Relaxed structures: amorphous Co36Fe36B20Ta8

A learned potential made each cell by melting and quenching, and DFT then relaxed it at 0 K.

A cell of the glass, with its volume free (20 B, 36 Co, 36 Fe and 8 Ta atoms), relaxed in r2SCAN:
100
Lattice="10.2292 0 0 0 10.2292 0 0 0 10.2292" pbc="T T T"
Co 0.04 9.397 0.119
Co 4.686 9.869 0.073
Fe 4.951 3.597 0.156
Ta 2.125 0.997 0.276
Fe 6.451 1.719 0.262
Fe 8.112 0.071 0.377
Fe 5.926 5.825 0.361
Co 6.766 8.304 0.436
Co 0.801 5.696 0.599
B 8.077 5.386 0.656
Co 8.905 7.233 0.693
B 0.674 7.636 0.868
Co 9.239 3.684 1.042
Co 2.718 3.415 1.101
B 0.74 2.654 1.344
Co 4.659 7.645 1.389
Fe 6.864 3.986 1.829
Co 9.939 0.806 1.933
Co 5.976 10.07 1.934
Co 4.262 5.229 2.079
Co 2.299 6.933 2.147
Fe 1.298 9.231 2.129
Fe 3.576 9.624 2.122
Co 7.751 1.791 2.296
Ta 4.692 2.047 2.326
Ta 7.084 6.781 2.541
Co 8.064 9.182 2.529
Co 1.216 4.597 2.68
Fe 9.128 5.165 2.753
Fe 10.023 7.352 2.772
B 3.13 3.727 3.101
Ta 1.882 1.666 3.157
B 4.111 7.098 3.214
Co 9.807 2.812 3.3
B 9.893 9.419 3.261
B 6.551 2.844 3.616
Fe 5.512 8.624 3.663
Fe 5.056 4.123 3.975
Fe 6.542 0.727 4.077
Fe 2.509 8.352 4.064
B 5.348 6.298 4.179
Co 8.861 0.556 4.267
Co 7.233 4.776 4.257
Fe 3.955 0.254 4.36
B 3.548 2.718 4.488
B 8.763 6.268 4.518
Ta 3.055 5.612 4.592
Fe 0.651 6.382 4.741
Co 0.973 10.01 4.672
Fe 1.575 3.577 4.824
Co 9.097 8.313 4.786
Co 8.029 2.663 4.943
Co 9.619 4.385 5.227
Co 6.994 6.981 5.169
Fe 5.427 2.321 5.448
Fe 4.42 7.839 5.562
Fe 7.029 9.233 5.577
Fe 10.186 1.861 5.805
B 2.254 7.341 5.917
Fe 2.533 1.482 6.022
Co 5.265 5.421 6.011
B 9.36 9.956 6.087
Co 5.099 0.093 6.399
Co 3.691 3.741 6.432
Co 2.747 9.306 6.411
Co 9.034 6.425 6.626
Fe 0.536 8.278 6.567
B 0.882 0.145 6.683
Co 7.649 1.052 6.669
Ta 7.407 4.565 6.913
B 4.193 1.902 7.126
Fe 1.31 3.624 7.123
B 9.76 4.652 7.195
Fe 1.167 5.973 7.21
Fe 6.029 7.342 7.23
Co 8.369 8.486 7.289
Fe 3.444 6.815 7.575
Co 9.122 2.797 7.764
B 4.244 8.872 7.84
B 2.791 4.799 8.05
Co 1.203 1.569 8.144
Fe 5.884 2.366 8.101
Fe 9.423 0.128 8.214
Co 3.581 0.501 8.313
Fe 5.093 4.972 8.358
Co 1.498 9.491 8.423
Ta 6.485 9.742 8.523
B 7.783 1.507 8.811
Co 3.338 2.952 8.755
Fe 7.552 6.647 8.918
Fe 0.013 7.483 8.866
Fe 9.409 5.142 9.116
Co 4.989 7.535 9.25
B 8.457 8.611 9.386
Fe 7.334 3.878 9.493
Fe 1.119 3.66 9.568
B 4.407 1.608 9.918
Fe 9.583 1.874 9.95
Fe 3.173 5.501 10.01
Ta 2.663 8.215 10.06

A cell of the glass, with its volume free (20 B, 36 Co, 36 Fe and 8 Ta atoms), relaxed in r2SCAN:
100
Lattice="10.2373 0 0 0 10.2373 0 0 0 10.2373" pbc="T T T"
Co 6.468 0.618 0.066
Fe 5.013 2.872 0.096
B 4.589 8.503 0.092
B 7.539 8.658 0.104
Fe 1.322 0.918 0.403
Co 2.274 5.994 0.37
Fe 2.636 8.865 0.391
B 3.95 4.672 0.605
Ta 7.781 2.833 0.725
B 8.887 5.007 0.674
B 6.892 6.976 0.84
Fe 4.326 0.311 1.072
Fe 4.518 6.638 1.07
Ta 0.355 3.505 1.354
Co 6.062 8.702 1.358
B 9.627 1.248 1.586
Fe 10.186 6.451 1.695
Ta 0.385 9.116 1.659
Co 2.984 2.188 1.777
Fe 7.81 0.178 1.876
Co 5.528 4.433 1.873
Co 8.314 7.947 1.974
B 2.553 10.168 2.107
Co 5.778 1.987 2.222
Fe 2.692 4.768 2.244
Co 8.082 4.944 2.466
Fe 2.145 7.264 2.546
B 5.807 0.016 2.597
Co 4.123 8.542 2.621
Co 6.27 6.544 2.784
Fe 1.067 1.276 2.872
Fe 8.687 2.463 3.204
B 1.686 3.292 3.368
Fe 9.395 10.187 3.59
B 8.431 6.562 3.67
Ta 4.157 3.216 3.766
Ta 0.388 5.292 3.769
Fe 4.23 5.794 3.822
Co 10.016 7.906 3.819
Co 6.523 3.809 4.035
Ta 6.924 8.742 3.992
Fe 1.813 9.355 3.977
Ta 4.137 0.283 4.206
Fe 6.701 1.16 4.253
Fe 4.552 7.849 4.844
B 0.728 0.759 4.856
Co 2.366 1.991 4.927
Co 0.203 2.984 4.911
Co 2.411 4.522 4.972
Fe 8.523 4.73 5.006
Fe 6.655 6.17 5.088
Fe 1.791 7.083 5.076
B 7.944 2.725 5.17
Co 9.058 1.089 5.469
B 8.778 9.027 5.455
Co 9.169 6.91 5.704
B 2.111 0.162 5.802
B 7.456 10.083 5.835
Fe 5.067 2.367 6.033
Fe 0.452 9.152 6.063
B 6.932 3.794 6.166
Fe 5.055 4.786 6.246
Fe 5.439 9.914 6.382
Co 7.174 8.135 6.521
Fe 3.079 8.717 6.518
Fe 0.241 5.099 6.573
Co 7.12 1.596 6.732
Fe 3.002 5.862 6.829
Co 0.745 1.288 6.902
Co 8.968 3.241 6.906
Co 3.421 1.014 6.97
Fe 2.046 3.329 6.981
Fe 5.109 7.243 7.114
Co 1.114 7.353 7.372
Co 8.878 10.068 7.39
Ta 7.493 5.682 7.569
Co 9.02 7.743 7.949
Co 4.08 3.316 8.027
Fe 6.599 3.416 8.333
Co 5.455 1.335 8.365
B 0.098 9.164 8.382
Co 6.916 9.592 8.418
Co 1.924 9.694 8.378
Fe 1.392 5.302 8.604
Co 4.406 9.457 8.595
B 0.142 0.762 8.747
Co 8.394 1.775 8.698
Co 0.585 2.812 8.791
Fe 3.213 7.397 8.836
Fe 4.719 5.33 8.914
Co 9.066 4.346 9.06
Fe 6.091 7.475 9.248
Fe 3.23 1.277 9.32
Co 0.666 7.664 9.7
Fe 2.514 3.543 9.915
Co 8.576 6.796 9.961
Fe 9.118 9.851 10.007
B 9.74 1.73 10.14
B 0.109 5.62 10.125
Co 6.8 5.125 10.206

A cell of the glass, with its volume free (20 B, 36 Co, 36 Fe and 8 Ta atoms), relaxed in r2SCAN:
100
Lattice="10.2206 0 0 0 10.2206 0 0 0 10.2206" pbc="T T T"
B 9.715 3.587 0.063
Co 6.352 7.494 0.215
Ta 2.568 1.393 0.313
Ta 4.486 9.361 0.346
Fe 6.645 0.439 0.381
B 4.888 1.65 0.506
B 7.48 5.96 0.491
Fe 8.455 1.886 0.67
Co 0.36 0.1 0.77
Co 3.125 5.298 0.883
Fe 5.573 5.109 1.039
B 2.667 7.376 1.025
Co 8.94 7.056 1.077
Co 8.164 4.348 1.308
Fe 0.392 2.486 1.501
Ta 0.597 5.196 1.581
Fe 4.187 3.212 1.694
B 2.18 3.485 1.731
Co 4.554 7.265 1.761
Fe 0.762 8.013 1.819
Fe 8.591 9.293 1.768
Co 6.329 2.439 1.993
Co 6.242 9.182 2.222
B 9.324 0.978 2.31
Fe 2.619 9.406 2.26
Fe 4.476 0.748 2.369
B 7.508 0.77 2.42
Ta 6.939 6.789 2.812
Fe 2.594 6.666 2.96
Fe 2.391 1.79 3.204
Fe 8.237 2.884 3.239
Co 0.619 10.071 3.335
B 10.216 1.924 3.44
Co 5.97 4.424 3.388
B 0.602 6.596 3.424
Fe 3.185 4.464 3.502
Fe 9.061 5.36 3.483
B 4.634 6.108 3.466
Co 0.894 3.688 3.611
Fe 9.392 8.017 3.773
Co 6.217 0.712 3.999
Co 4.631 2.569 4.019
Ta 4.429 8.515 4.01
Co 8.724 0.621 4.29
B 4.285 0.581 4.503
Fe 7.15 8.834 4.52
Fe 1.638 8.063 4.569
Co 5.791 6.669 5.028
Co 0.769 1.585 5.153
Fe 7.435 4.761 5.228
Co 9.418 3.343 5.252
Co 6.986 2.477 5.355
Fe 3.374 6.216 5.407
Ta 0.711 5.544 5.475
B 7.303 0.518 5.697
Fe 2.508 3.134 5.665
Fe 4.81 4.357 5.667
Fe 8.264 7.041 5.663
Co 0.153 9.407 5.788
Ta 2.582 0.038 5.874
Fe 4.683 1.804 6.242
Fe 5.471 9.826 6.305
B 6.519 7.932 6.612
Fe 9.177 1.248 6.787
B 8.121 3.236 6.83
Co 7.944 9.258 6.785
Co 4.557 7.752 7.005
B 1.027 1.491 7.08
Co 6.467 5.973 7.075
Co 8.82 5.15 7.183
Co 9.931 7.392 7.338
Fe 0.28 3.443 7.377
B 4.019 3.362 7.448
Ta 2.143 7.535 7.396
Co 2.394 4.66 7.487
Co 6.072 3.509 7.561
Fe 6.986 1.294 7.705
B 9.63 9.346 7.673
B 0.608 5.593 7.854
Co 2.603 2.037 8.02
Fe 4.425 5.453 8.089
Co 3.584 9.666 8.176
Co 1.103 10.084 8.233
Fe 7.899 7.342 8.52
B 5.711 7.141 8.578
Co 6.218 9.238 8.563
Fe 4.847 1.339 8.659
Co 8.362 3.12 8.785
Co 8.633 0.138 9.083
Fe 0.216 1.866 9.172
Co 6.812 5.078 9.151
Fe 9.335 5.449 9.434
Co 4.062 3.522 9.51
Co 3.867 7.219 9.511
Fe 9.927 8.392 9.6
Fe 1.63 3.88 9.71
Fe 1.356 6.499 9.664
Co 6.358 2.881 9.946
Fe 2.034 8.891 9.981
B 7.72 8.848 10.075

A cell of the glass, with its volume free (20 B, 36 Co, 36 Fe and 8 Ta atoms), relaxed in r2SCAN:
100
Lattice="10.2196 0 0 0 10.2196 0 0 0 10.2196" pbc="T T T"
B 2.7 3.932 0.077
B 7.646 4.786 0.11
Co 8.664 3.018 0.217
Co 2.187 9.751 0.151
B 4.562 9.401 0.319
B 6.536 2.807 0.387
Co 1.021 6.399 0.53
Ta 7.358 8.856 0.471
Co 10.096 8.73 0.558
Co 5.566 4.649 0.895
Fe 5.169 7.387 0.925
Co 9.968 0.918 0.956
B 1.861 8.054 1.086
Co 3.79 0.94 1.153
Fe 7.666 1.275 1.334
Fe 3.311 5.82 1.289
Fe 1.725 2.047 1.517
Co 9.328 5.128 1.542
Fe 7.234 6.296 1.472
Co 1.401 4.546 1.907
Co 3.521 3.5 2.083
Fe 7.396 3.836 2.169
Fe 5.515 2.377 2.263
Fe 3.656 8.918 2.265
Fe 5.853 0.011 2.424
Fe 9.78 2.99 2.393
Co 9.31 7.395 2.418
Fe 1.015 9.281 2.489
Co 8.609 9.632 2.707
B 4.126 6.945 2.759
Co 1.961 7.058 2.847
Fe 5.282 5.247 3.138
Ta 6.438 7.847 3.297
Fe 0.295 0.982 3.471
Fe 3.304 1.259 3.503
Co 7.749 1.774 3.574
Co 7.793 5.652 3.76
Co 1.597 3.101 3.885
B 8.508 3.748 3.925
Fe 2.945 5.11 3.87
B 4.436 3.404 3.97
Ta 0.123 5.407 4.098
B 0.447 7.787 4.069
Co 5.43 1.587 4.621
Fe 4.914 9.552 4.575
Fe 6.465 3.823 4.761
B 1.949 6.802 4.846
Fe 4.127 7.186 4.778
Ta 2.325 9.18 4.775
Fe 7.45 9.96 4.801
B 6.079 6.136 4.929
Co 8.58 7.572 4.942
Co 9.638 2.47 5.007
Co 9.93 9.544 4.999
Co 1.453 1.304 5.551
Fe 3.156 2.975 5.576
Co 4.54 4.913 5.769
Fe 8.679 4.412 5.902
Co 6.237 8.046 5.889
Co 7.374 1.948 5.952
Co 1.867 5.112 6.073
Fe 0.578 7.551 6.116
Co 3.74 0.612 6.162
B 4.249 8.853 6.647
Fe 9.208 0.645 6.722
Fe 6.87 5.614 6.806
Fe 2.668 7.425 6.813
Fe 6.018 0.06 6.919
B 8.943 2.683 7.07
Fe 0.807 3.133 7.087
B 9.52 8.687 7.12
B 7.347 3.484 7.232
Fe 9.334 6.272 7.178
B 2.685 1.825 7.34
Ta 5.158 2.537 7.275
Co 4.879 6.945 7.426
Ta 1.434 9.975 7.478
B 3.324 5.689 7.562
B 4.984 4.887 7.732
Co 7.604 7.946 7.764
Co 2.94 3.78 8.042
Fe 1.24 5.635 8.376
Co 7.602 1.716 8.464
Fe 8.883 4.279 8.487
B 7.16 9.934 8.603
Fe 3.849 0.316 8.656
Co 0.713 7.936 8.654
Co 9.936 1.864 8.793
Fe 5.5 8.747 8.782
Co 9.086 9.647 8.807
Fe 6.407 3.944 8.933
Fe 6.363 6.348 9.251
Fe 2.058 1.915 9.352
Co 4.11 5.321 9.438
Ta 3.18 7.677 9.365
B 0.572 0.171 9.549
Ta 9.026 6.647 9.731
Fe 5.846 0.887 9.877
Co 4.396 2.791 9.992
Co 0.675 3.916 9.955
